Relaxed structures from a DFT study of the aqueous cleavage of the Si-O bond of Si(OSiH3)(OH)2-OSiH3 (a cluster model of SiO2) by HF; 6 further explicit waters

They can include metastable forms and fragments. Learned potentials proposed many of the starting structures.

The reactants' complex (1 F, 21 H, 10 O and 3 Si atoms, singlet), relaxed in B3LYP-D4 in a continuum of water:
35
pbc="F F F"
O 0.544 -0.251 1.084
Si -0.803 0.677 1.127
O -1.738 0.514 -0.197
O -1.685 0.163 2.385
Si -2.401 -1.107 3.153
O -0.395 2.236 1.323
Si 0.739 3.354 1.748
F -0.793 1.148 -2.494
O 1.82 -1.892 -1.874
O 0.327 -2.87 0.294
O -0.395 -1.203 -2.982
O 1.447 2.42 -2.042
O -1.945 -2.162 -1.132
O 2.496 0.452 -0.568
H 1.308 0.03 0.505
H -1.387 0.822 -1.085
H -3.049 -0.589 4.378
H -3.415 -1.724 2.264
H -1.378 -2.118 3.512
H 1.985 2.678 2.181
H 1.019 4.212 0.573
H 0.202 4.179 2.855
H -0.534 -0.172 -2.822
H 0.565 2 -2.227
H 1.434 -2.399 -1.125
H 0.488 -3.54 0.976
H 0.418 -1.994 0.739
H 0.53 -1.451 -2.603
H -1.053 -1.649 -2.34
H 1.249 3.239 -1.564
H 3.364 0.684 -0.206
H -2.077 -1.282 -0.719
H -1.245 -2.577 -0.575
H 2.183 1.244 -1.091
H 2.174 -1.074 -1.453

The products' complex (1 F, 21 H, 10 O and 3 Si atoms, singlet), relaxed in B3LYP-D4 in a continuum of water:
35
pbc="F F F"
O 1.83 -0.351 1.394
Si 0.398 -1.04 1.7
O -0.849 -0.004 1.684
O 0.075 -2.299 0.745
Si 0.585 -3.633 -0.085
O -2.419 -0.192 -0.417
Si -2.89 -1.675 -0.998
F 0.536 -1.566 3.214
O -1.268 1.521 -2.066
O 2.157 0.792 -0.903
O 2.429 1.957 2.895
O 0.576 -0.407 -2.83
O 0.472 2.971 -0.594
O -0.112 2.709 2.021
H 1.974 0.079 0.481
H -1.488 -0.057 0.914
H 0.984 -3.229 -1.452
H -0.542 -4.589 -0.147
H 1.738 -4.244 0.618
H -3.184 -2.513 0.184
H -4.103 -1.54 -1.841
H -1.812 -2.292 -1.811
H -0.16 0.226 -2.666
H -1.816 2.065 -2.653
H -0.686 2.147 -1.56
H 1.645 1.631 -0.819
H 1.667 0.282 -1.593
H 2.518 1.748 3.837
H 2.327 1.087 2.45
H 0.221 -1.275 -2.584
H -2.045 0.481 -1.058
H 0.705 3.885 -0.818
H 0.248 2.966 0.378
H 0.775 2.557 2.421
H -0.488 1.805 1.958

An intermediate (1 F, 21 H, 10 O and 3 Si atoms, singlet), relaxed in B3LYP-D4 in a continuum of water:
35
pbc="F F F"
O 2.048 -0.526 -0.151
Si 0.598 -1.323 0.206
O -0.674 -0.476 0.894
O 0.455 -2.975 -0.021
Si 0.682 -4.303 0.917
O 0.002 -1.036 -1.445
Si -0.719 -2.105 -2.462
F 1.22 -1.572 1.795
O 0.242 1.454 -2.407
O -1.44 3.121 0.919
O 2.173 1.879 1.176
O 0.723 3.094 -0.523
O -0.162 1.477 2.642
O -2.531 0.998 -0.537
H 2.106 -0.254 -1.078
H -1.316 -0.06 0.273
H -0.164 -4.267 2.136
H 2.103 -4.457 1.318
H 0.291 -5.48 0.103
H 0.213 -3.148 -2.96
H -1.898 -2.767 -1.849
H -1.191 -1.325 -3.636
H -0.148 3.2 -0.012
H 0.544 2.425 -1.293
H 0.97 1.42 -3.047
H -1.825 3.949 1.247
H -1.081 2.636 1.707
H 2.238 0.982 0.761
H 1.491 1.77 1.879
H 1.37 2.626 0.147
H 0.148 0.524 -2.058
H -0.373 0.665 2.102
H -0.356 1.255 3.564
H -2.305 1.82 -0.048
H -3.432 0.779 -0.258

An intermediate (1 F, 21 H, 10 O and 3 Si atoms, singlet), relaxed in B3LYP-D4 in a continuum of water:
35
pbc="F F F"
O 1.556 -0.368 0.568
Si 0.21 -1.293 0.783
O -1.217 -0.609 1.311
O 0.199 -2.845 0.22
Si 0.521 -4.36 0.782
O -0.359 -0.848 -1.047
Si -0.516 -1.966 -2.295
F 0.636 -1.697 2.355
O -0.906 1.544 -1.515
O 2.499 0.672 -1.758
O 1.466 2.203 1.7
O 1.324 2.995 -0.878
O -1.203 1.866 2.488
O -2.695 2.57 0.269
H 1.801 -0.065 -0.342
H -1.843 -0.351 0.618
H -0.407 -4.718 1.882
H 1.919 -4.453 1.266
H 0.326 -5.291 -0.353
H -1.58 -2.946 -1.998
H -0.906 -1.156 -3.474
H 0.773 -2.634 -2.562
H 1.464 3.94 -1.039
H -1.605 1.873 -0.893
H -0.122 2.12 -1.34
H 2.16 1.582 -1.592
H 2.09 0.401 -2.593
H 1.591 1.272 1.41
H 0.554 2.204 2.067
H 1.389 2.853 0.105
H -0.577 0.169 -1.248
H -1.208 0.91 2.247
H -1.521 1.916 3.402
H -2.257 2.382 1.133
H -3.554 2.124 0.319
